Relaxed point defects in Ta2C3Hf (Cmcm)

Each is one defect in a periodic cell, named by the atoms that it adds and removes. Nearby atoms may have rearranged, and its site needn't be the most stable one. Unless it was free, the lattice is the bulk crystal's, which may come from another functional.

Cu in place of one Hf atom (C72CuHf23Ta48), relaxed in r2SCAN:
144
Lattice="9.5375 0 0 -14.3062 -8.2625 0 -28.6125 -16.5251 -21.0105" pbc="T T T"
Ta -34.97 -22.023 -20.997
Ta -31.782 -22.022 -20.978
Ta -28.62 -22.028 -20.976
Ta -30.193 -19.288 -20.978
Ta -28.604 -16.528 -20.997
Ta -22.259 -16.529 -20.997
C -39.712 -23.012 -19.768
C -31.855 -20.187 -19.767
C -28.57 -20.146 -19.777
C -36.581 -22.959 -19.715
C -33.375 -22.926 -19.724
C -34.961 -20.203 -19.737
C -30.182 -17.457 -19.715
C -27.029 -17.447 -19.738
C -23.841 -17.433 -19.749
Cu -30.205 -21.116 -18.9
Hf -27.068 -21.116 -18.353
Hf -31.763 -18.401 -18.353
Hf -25.432 -18.361 -18.379
Hf -20.663 -15.605 -18.363
Hf -17.462 -15.563 -18.352
Ta -33.332 -21.135 -18.275
Ta -28.652 -18.389 -18.273
Ta -23.847 -15.553 -18.27
C -33.375 -19.315 -17.072
C -30.164 -19.269 -17.059
C -27.054 -19.264 -17.073
C -28.6 -16.562 -17.076
C -25.403 -16.502 -17.072
C -22.29 -16.514 -17.076
C -23.852 -13.807 -17.057
C -20.636 -13.74 -17.076
C -17.511 -13.743 -17.056
Ta -31.748 -20.187 -15.781
Ta -28.624 -20.237 -15.781
Ta -25.458 -20.179 -15.757
Ta -23.845 -17.473 -15.758
Ta -26.992 -17.429 -15.758
Ta -15.923 -14.656 -15.779
Ta -20.686 -17.407 -15.735
Ta -22.211 -14.685 -15.733
Ta -19.092 -14.726 -15.734
C -33.374 -19.315 -14.437
C -30.17 -19.255 -14.438
C -27.055 -19.266 -14.436
C -28.611 -16.558 -14.428
C -25.404 -16.502 -14.435
C -22.28 -16.508 -14.427
C -23.837 -13.809 -14.439
C -20.635 -13.755 -14.427
C -17.519 -13.756 -14.437
Ta -28.607 -18.365 -13.205
Ta -23.847 -15.608 -13.204
Hf -15.894 -12.853 -13.155
Ta -19.072 -12.847 -13.203
Hf -31.791 -18.362 -13.147
Hf -25.432 -18.362 -13.144
Hf -27.02 -15.608 -13.146
Hf -20.663 -15.608 -13.128
Hf -22.252 -12.852 -13.146
C -30.183 -17.453 -11.78
C -27.038 -17.453 -11.782
C -23.843 -17.423 -11.773
C -25.414 -14.696 -11.783
C -22.27 -14.698 -11.779
C -19.073 -14.668 -11.77
C -20.646 -11.943 -11.781
C -17.499 -11.945 -11.784
C -14.306 -11.915 -11.775
Ta -23.843 -13.771 -10.506
Ta -20.663 -13.767 -10.502
Ta -17.483 -13.77 -10.506
Ta -19.074 -11.016 -10.506
Ta -15.895 -11.016 -10.507
Ta -12.714 -11.015 -10.506
Ta -14.304 -8.264 -10.502
Ta -11.126 -8.263 -10.505
Ta -7.948 -8.262 -10.502
C -19.073 -12.872 -9.231
C -15.876 -12.841 -9.221
C -12.733 -12.841 -9.222
C -14.305 -10.119 -9.231
C -11.108 -10.087 -9.222
C -7.964 -10.087 -9.222
C -9.536 -7.364 -9.231
C -6.339 -7.333 -9.221
C -3.195 -7.332 -9.222
Hf -17.483 -11.932 -7.864
Hf -11.126 -11.932 -7.863
Hf -12.715 -9.178 -7.863
Hf -6.357 -9.178 -7.861
Hf -7.946 -6.423 -7.861
Hf -1.588 -6.423 -7.863
Ta -14.306 -11.933 -7.818
Ta -9.535 -9.178 -7.815
Ta -4.767 -6.424 -7.814
C -15.866 -11.032 -6.57
C -12.743 -11.031 -6.572
C -9.536 -10.982 -6.571
C -11.097 -8.279 -6.572
C -7.975 -8.278 -6.57
C -4.767 -8.228 -6.57
C -6.328 -5.522 -6.571
C -3.205 -5.523 -6.57
C 0.001 -5.473 -6.569
Ta -11.147 -10.11 -5.251
Ta -17.462 -10.11 -5.246
Ta -14.305 -10.074 -5.246
Ta -12.695 -7.355 -5.247
Ta -6.378 -7.356 -5.242
Ta -9.536 -7.319 -5.247
Ta -7.925 -4.603 -5.245
Ta -4.767 -4.567 -5.246
Ta -1.608 -4.601 -5.247
C -15.866 -11.034 -3.922
C -12.745 -11.033 -3.929
C -9.533 -10.985 -3.931
C -11.098 -8.274 -3.932
C -7.971 -8.277 -3.927
C -4.769 -8.23 -3.927
C -6.33 -5.526 -3.926
C -3.204 -5.524 -3.923
C 0 -5.474 -3.923
Hf -12.719 -9.177 -2.653
Ta -9.532 -9.179 -2.711
Ta -4.769 -6.427 -2.688
Hf -6.358 -3.676 -2.653
Ta 0 -3.672 -2.677
Hf -6.357 -9.179 -2.632
Hf -7.945 -6.426 -2.633
Hf -1.588 -6.423 -2.63
Hf -3.176 -3.673 -2.63
C -9.533 -7.366 -1.266
C -6.338 -7.333 -1.267
C -3.196 -7.332 -1.274
C -4.769 -4.613 -1.266
C -1.569 -4.578 -1.271
C 1.574 -4.58 -1.273
C 0.001 -1.851 -1.266
C 3.197 -1.826 -1.278
C 6.342 -1.824 -1.274
Ta -11.119 -8.26 -0.003
Ta -4.767 -2.758 -0.004
Ta 1.59 -2.747 -0.004

Cu in place of one Ta atom (C72CuHf24Ta47), relaxed in r2SCAN:
144
Lattice="9.5375 0 0 -14.3062 -8.2625 0 -28.6125 -16.5251 -21.0105" pbc="T T T"
Ta -30.202 -19.282 -20.976
Cu -39.377 -24.589 -20.867
C -33.378 -22.934 -19.751
C -36.577 -22.962 -19.74
C -30.188 -22.896 -19.707
C -34.952 -20.201 -19.741
C -31.807 -20.205 -19.732
C -28.615 -20.177 -19.743
C -30.186 -17.459 -19.729
C -27.128 -17.502 -19.706
C -23.781 -17.459 -19.71
Hf -27.022 -21.11 -18.38
Hf -25.435 -18.342 -18.406
Hf -27.008 -15.617 -18.41
Hf -20.66 -15.608 -18.38
Ta -33.375 -21.109 -18.333
Hf -30.199 -21.108 -18.346
Hf -31.782 -18.363 -18.343
Ta -28.622 -18.364 -18.286
Ta -23.844 -15.607 -18.341
C -33.39 -19.311 -17.081
C -30.18 -19.266 -17.06
C -27.045 -19.26 -17.081
C -28.608 -16.553 -17.081
C -25.405 -16.507 -17.091
C -22.282 -16.502 -17.079
C -23.839 -13.805 -17.08
C -20.635 -13.752 -17.088
C -17.518 -13.761 -17.082
Ta -31.78 -20.19 -15.751
Ta -28.608 -20.225 -15.753
Ta -25.455 -20.185 -15.763
Ta -23.845 -17.468 -15.766
Ta -27 -17.43 -15.769
Ta -20.687 -17.425 -15.751
Ta -22.231 -14.675 -15.761
Ta -19.075 -14.713 -15.764
Ta -15.919 -14.677 -15.767
C -33.384 -19.312 -14.437
C -30.176 -19.265 -14.438
C -27.051 -19.262 -14.437
C -28.611 -16.56 -14.438
C -25.406 -16.509 -14.439
C -22.285 -16.51 -14.437
C -23.845 -13.807 -14.437
C -20.637 -13.756 -14.437
C -17.514 -13.758 -14.436
Ta -28.613 -18.363 -13.201
Ta -23.844 -15.608 -13.199
Ta -19.078 -12.856 -13.196
Hf -31.794 -18.364 -13.147
Hf -25.434 -18.364 -13.149
Hf -27.024 -15.609 -13.149
Hf -20.666 -15.608 -13.146
Hf -22.254 -12.857 -13.146
Hf -15.897 -12.856 -13.148
C -30.186 -17.453 -11.785
C -27.042 -17.453 -11.786
C -23.846 -17.423 -11.777
C -25.417 -14.701 -11.786
C -22.272 -14.699 -11.785
C -19.076 -14.669 -11.777
C -20.648 -11.946 -11.785
C -17.505 -11.946 -11.785
C -14.307 -11.915 -11.776
Ta -23.845 -13.772 -10.505
Ta -20.667 -13.771 -10.505
Ta -17.486 -13.771 -10.505
Ta -15.898 -11.017 -10.506
Ta -12.717 -11.017 -10.506
Ta -9.539 -11.017 -10.505
Ta -14.307 -8.263 -10.505
Ta -11.128 -8.263 -10.505
Ta -7.949 -8.263 -10.505
C -19.076 -12.872 -9.234
C -15.879 -12.842 -9.225
C -12.736 -12.842 -9.226
C -14.307 -10.119 -9.234
C -11.111 -10.087 -9.224
C -7.967 -10.088 -9.225
C -9.54 -7.365 -9.233
C -6.342 -7.335 -9.225
C -3.198 -7.335 -9.225
Hf -17.485 -11.931 -7.864
Hf -11.129 -11.932 -7.863
Hf -12.718 -9.179 -7.861
Hf -6.36 -9.18 -7.864
Hf -7.951 -6.424 -7.863
Hf -1.591 -6.424 -7.862
Ta -14.311 -11.931 -7.816
Ta -9.538 -9.179 -7.812
Ta -4.77 -6.425 -7.811
C -15.869 -11.032 -6.573
C -12.745 -11.03 -6.575
C -9.54 -10.98 -6.572
C -11.101 -8.279 -6.572
C -7.98 -8.278 -6.573
C -4.768 -8.228 -6.573
C -6.332 -5.523 -6.573
C -3.208 -5.526 -6.574
C -0.004 -5.476 -6.574
Ta -6.382 -7.364 -5.259
Ta -7.938 -4.599 -5.261
Ta -4.765 -4.563 -5.257
Ta -17.465 -10.111 -5.247
Ta -14.307 -10.074 -5.247
Ta -11.151 -10.111 -5.24
Ta -12.696 -7.358 -5.243
Ta -9.54 -7.321 -5.243
Ta -1.613 -4.604 -5.248
C -6.338 -5.525 -3.952
C -15.867 -11.036 -3.923
C -12.75 -11.028 -3.93
C -9.535 -10.985 -3.93
C -11.1 -8.282 -3.922
C -7.977 -8.286 -3.93
C -4.765 -8.236 -3.93
C -3.202 -5.528 -3.93
C -0.01 -5.478 -3.931
Ta -9.543 -9.185 -2.66
Hf -7.938 -6.425 -2.667
Ta -4.779 -6.426 -2.727
Hf -6.358 -3.688 -2.671
Ta 0.006 -3.677 -2.681
Hf -15.893 -9.18 -2.632
Hf -12.699 -9.174 -2.6
Hf -11.129 -6.448 -2.609
Hf -3.181 -3.679 -2.631
C -9.473 -7.338 -1.307
C -6.343 -7.331 -1.283
C -3.286 -7.291 -1.31
C -4.772 -4.611 -1.27
C -1.571 -4.588 -1.271
C 1.575 -4.582 -1.282
C 0.003 -1.856 -1.263
C 3.197 -1.886 -1.294
C 6.339 -1.825 -1.273
Ta -7.981 -8.265 -0.004
Ta -3.16 -5.558 -0.007
Ta -9.553 -5.543 -0.006
Ta -6.355 -5.506 -0.033
Ta 1.617 -2.705 -0.004
Ta 4.738 -2.702 -0.006
Ta 0.046 -0.005 -0.001

Cu in place of one C atom (C71CuHf24Ta48), relaxed in r2SCAN:
144
Lattice="9.5375 0 0 -14.3062 -8.2625 0 -28.6125 -16.5251 -21.0105" pbc="T T T"
Ta -33.381 -24.774 -21.002
Ta -23.844 -19.272 -21.003
C -33.381 -22.953 -19.764
C -28.612 -20.18 -19.751
C -30.179 -17.449 -19.752
C -27.046 -17.449 -19.752
C -39.717 -22.961 -19.742
C -36.583 -22.961 -19.742
C -34.963 -20.208 -19.744
C -31.799 -20.208 -19.744
C -23.844 -17.417 -19.747
Ta -33.381 -21.217 -18.482
Hf -25.501 -18.317 -18.455
Hf -22.187 -18.317 -18.455
Hf -36.553 -21.114 -18.369
Hf -30.21 -21.114 -18.369
Hf -20.669 -15.601 -18.375
Hf -17.481 -15.601 -18.375
Ta -28.612 -18.366 -18.333
Ta -23.844 -15.617 -18.326
C -30.153 -19.267 -17.083
C -27.072 -19.267 -17.083
C -28.612 -16.556 -17.077
C -25.415 -16.489 -17.082
C -22.273 -16.489 -17.082
C -23.844 -13.806 -17.084
C -20.652 -13.763 -17.08
C -17.498 -13.763 -17.08
Cu -33.381 -19.32 -16.894
Ta -27.001 -17.43 -15.765
Ta -20.686 -17.43 -15.765
Ta -19.075 -14.695 -15.772
Ta -31.597 -20.273 -15.678
Ta -25.628 -20.273 -15.678
Ta -28.612 -20.235 -15.746
Ta -23.844 -17.262 -15.68
Ta -22.239 -14.678 -15.748
Ta -15.911 -14.678 -15.748
C -33.381 -19.303 -14.613
C -30.151 -19.258 -14.402
C -27.074 -19.258 -14.402
C -28.612 -16.556 -14.445
C -25.426 -16.493 -14.402
C -22.261 -16.493 -14.402
C -23.844 -13.806 -14.399
C -20.643 -13.774 -14.405
C -17.507 -13.774 -14.405
Hf -31.804 -18.368 -13.152
Ta -28.612 -18.371 -13.166
Hf -25.421 -18.368 -13.152
Ta -19.075 -12.84 -13.198
Hf -27.023 -15.609 -13.131
Ta -23.844 -15.593 -13.144
Hf -20.665 -15.609 -13.131
Hf -22.262 -12.86 -13.111
Hf -15.888 -12.86 -13.111
C -30.192 -17.455 -11.774
C -27.033 -17.455 -11.774
C -23.844 -17.422 -11.768
C -25.418 -14.702 -11.768
C -22.269 -14.702 -11.768
C -19.075 -14.664 -11.764
C -20.648 -11.945 -11.775
C -17.502 -11.945 -11.775
C -14.306 -11.911 -11.757
Ta -20.666 -13.766 -10.504
Ta -17.484 -13.766 -10.504
Ta -14.306 -13.769 -10.503
Ta -19.075 -11.017 -10.509
Ta -15.904 -11.019 -10.502
Ta -12.709 -11.019 -10.502
Ta -11.123 -8.266 -10.502
Ta -7.952 -8.266 -10.502
Ta -4.769 -8.262 -10.505
C -19.075 -12.874 -9.229
C -15.879 -12.84 -9.216
C -12.733 -12.84 -9.216
C -14.306 -10.118 -9.234
C -11.109 -10.089 -9.22
C -7.966 -10.089 -9.22
C -9.537 -7.368 -9.227
C -6.338 -7.335 -9.225
C -3.199 -7.335 -9.225
Hf -20.664 -11.934 -7.864
Hf -17.486 -11.934 -7.864
Hf -12.716 -9.18 -7.861
Hf -6.359 -9.18 -7.861
Hf -7.948 -6.425 -7.863
Hf -1.59 -6.425 -7.863
Ta -14.306 -11.936 -7.81
Ta -9.537 -9.181 -7.811
Ta -4.769 -6.423 -7.811
C -15.868 -11.032 -6.576
C -12.744 -11.032 -6.576
C -9.537 -10.984 -6.575
C -11.099 -8.28 -6.575
C -7.976 -8.28 -6.575
C -4.769 -8.229 -6.575
C -6.329 -5.524 -6.578
C -3.208 -5.524 -6.578
C 0 -5.475 -6.575
Ta -17.462 -10.113 -5.257
Ta -14.306 -10.073 -5.252
Ta -11.151 -10.113 -5.257
Ta -12.697 -7.357 -5.256
Ta -6.378 -7.357 -5.256
Ta -9.537 -7.319 -5.26
Ta -7.925 -4.604 -5.259
Ta -4.769 -4.569 -5.259
Ta -1.613 -4.604 -5.259
C -15.866 -11.033 -3.934
C -12.746 -11.033 -3.934
C -9.537 -10.984 -3.938
C -11.1 -8.279 -3.936
C -7.975 -8.279 -3.936
C -4.769 -8.232 -3.93
C -6.33 -5.528 -3.936
C -3.207 -5.528 -3.936
C 0 -5.476 -3.939
Ta -9.537 -9.179 -2.707
Ta -4.769 -6.433 -2.708
Hf -6.357 -3.673 -2.652
Hf -3.18 -3.673 -2.652
Ta 0 -3.678 -2.698
Hf -15.895 -9.182 -2.647
Hf -12.717 -9.182 -2.647
Hf -11.128 -6.428 -2.641
Hf -7.947 -6.428 -2.641
C -9.537 -7.36 -1.288
C -6.338 -7.335 -1.294
C -3.2 -7.335 -1.294
C -4.769 -4.612 -1.283
C -1.567 -4.579 -1.297
C 1.567 -4.579 -1.297
C 0 -1.858 -1.278
C 3.198 -1.825 -1.29
C 6.339 -1.825 -1.29
Ta -11.109 -8.262 -0.01
Ta -7.966 -8.262 -0.01
Ta -9.537 -5.509 0
Ta -6.365 -5.494 -0.011
Ta -3.173 -5.494 -0.011
Ta -1.604 -2.772 -0.007
Ta 1.604 -2.772 -0.007
